Relaxed surfaces of TlMg11Se8S4 (P1)

Miller indices refer to the conventional cell with roughly a = 11.0 Å, b = 11.0 Å, c = 14.4 Å, alpha = 122.9°, beta = 122.9°, gamma = 69.2°. A slab's termination, or an adsorbate's site, needn't be the most stable one. Unless it was free, the lattice is the bulk crystal's, which may come from another functional.

A (1-10) slab (44 Mg, 16 S, 32 Se and 4 Tl atoms), relaxed in r2SCAN with the first 32 atoms held:
96
Lattice="13.9211 0 0 2.5601 14.2407 0 0 0 24.9487" pbc="T T F"
Mg 0.756 3.567 11.338
Mg 2.156 10.573 11.295
Se 3.43 12.876 11.268
Se 4.632 0.347 11.353
Mg 10.909 1.646 11.435
Se 8.381 2.092 11.41
Se 12.124 3.91 11.399
Mg 8.357 7.005 11.43
Se 5.839 7.448 11.376
Se 13.561 10.961 11.442
Mg 9.748 14.03 11.402
Mg 4.564 5.191 11.514
Se 2.068 5.721 11.526
Mg 12.08 8.815 11.464
Se 9.539 9.246 11.47
Mg 5.994 12.323 11.501
Se 3.09 9.694 13.423
S 11.519 0.319 13.496
Mg 4.075 1.688 13.477
Se 1.486 2.207 13.477
Mg 7.642 3.342 13.543
S 5.227 3.849 13.504
Mg 11.44 5.279 13.483
Se 8.888 5.58 13.495
S 12.246 7.517 13.467
Mg 5.451 8.914 13.475
S 6.656 11.084 13.519
Mg 12.912 12.326 13.519
Tl 2.73 14.128 13.509
Mg 9.075 10.619 13.593
Se 10.394 12.828 13.588
Tl 15.168 7.336 13.994
Tl 9.698 13.908 6.634
Se 8.419 2.379 7.038
S 4.408 0.447 7.232
Se 2.048 5.844 7.189
Se 9.617 9.421 7.167
Se 3.219 12.884 7.163
S 12.262 3.96 7.317
S 5.767 7.523 7.3
S 13.392 11.077 7.332
Mg 10.782 2.114 7.631
Mg 14.591 3.821 7.748
Mg 4.444 5.526 7.743
Mg 12.108 9.163 7.741
Mg 5.667 12.823 7.664
Mg 15.723 10.927 7.751
Tl 8.186 7.386 7.863
Mg 0.161 0.113 9.177
Mg 3.915 1.649 9.196
Mg 7.77 3.349 9.216
Mg 11.537 5.207 9.235
Se 11.53 0.335 9.327
Mg 5.107 8.842 9.318
S 2.68 9.251 9.29
Se 6.464 11.019 9.317
Mg 12.741 12.337 9.326
S 1.443 2.207 9.38
Se 5.253 3.872 9.413
Mg 1.489 7.058 9.382
Se 12.818 7.438 9.396
Mg 9.039 10.75 9.417
S 9.038 5.619 9.453
S 10.36 12.737 9.452
S 8.456 2.053 15.501
Se 12.254 3.819 15.49
Se 5.912 7.389 15.509
Mg 5.894 12.309 15.55
Se 4.614 0.314 15.565
Mg 10.896 1.626 15.578
Mg 8.469 7.046 15.63
Mg 12.051 8.735 15.565
S 9.612 9.264 15.595
Mg 2.163 10.594 15.616
Se 13.513 10.918 15.554
S 3.4 12.792 15.621
Mg 4.695 5.072 15.66
Mg 9.736 14.183 15.721
Mg 0.875 3.4 15.822
S 2.323 5.285 16.025
Mg 7.811 3.67 17.189
Mg 11.497 5.501 17.222
Mg 1.404 7.174 17.172
Mg 5.094 9.051 17.216
Mg 8.86 10.871 17.227
Mg 0.02 0.108 17.309
Mg 3.842 1.986 17.326
Mg 12.667 12.576 17.258
Se 12.882 7.5 17.646
Se 11.499 0.352 17.699
Se 9.086 5.735 17.737
Se 2.68 9.272 17.718
Se 6.424 11.098 17.719
Se 5.425 3.84 17.793
Se 10.264 12.847 17.828
Se 1.418 2.034 17.915

A (001) slab (22 Mg, 8 S, 16 Se and 2 Tl atoms), relaxed in r2SCAN with the first 22 atoms held:
48
Lattice="10.9623 0 0 -4.0358 10.3407 0 0 0 24.3222" pbc="T T F"
S 3.726 3.671 10.005
Se 6.158 7.29 10.055
Mg 1.412 2.808 10.245
Tl 3.721 6.249 10.287
Mg 5.991 9.864 10.411
Se 5.355 0.126 11.259
Se -0.969 7.022 11.264
S 7.69 3.499 11.458
Mg 5.38 2.679 11.644
Mg -1.096 9.6 11.578
Mg 7.698 5.945 11.715
Se 0.553 3.35 12.566
S 5.157 10.278 12.673
Se 2.921 6.837 12.762
Mg 0.516 5.843 13.024
Mg 2.885 9.46 13.041
Mg 9.188 2.375 13.059
S -2.114 10.32 13.603
Se 4.554 3.161 14.038
Se 6.938 6.646 14.063
Mg 6.793 9.257 14.245
Mg 2.138 2.262 14.284
Se 4.687 0.556 7.131
Se 6.924 4.075 7.329
S -1.623 7.471 7.29
Mg -1.403 9.736 7.822
Mg 7.367 6.402 7.933
Mg 4.893 2.863 7.974
Se 8.583 0.442 8.629
Se -0.064 3.883 8.567
S 2.208 7.331 8.631
Mg -0.056 6.371 8.802
Mg 2.261 9.804 8.818
Mg 8.584 2.945 8.948
Se 1.43 0.295 9.857
Mg 4.565 5.707 14.453
Mg 8.741 5.425 15.239
Mg 6.242 1.893 15.31
S -0.098 6.388 15.373
Se 2.036 9.791 15.492
Se 8.505 2.944 15.589
Tl -1.011 9.295 16.155
Mg 1.678 5.174 16.417
Mg 3.969 8.534 16.49
Mg -0.527 1.627 16.594
S 3.8 6.188 16.702
Se 1.684 2.692 16.794
Se 6.253 9.512 16.765
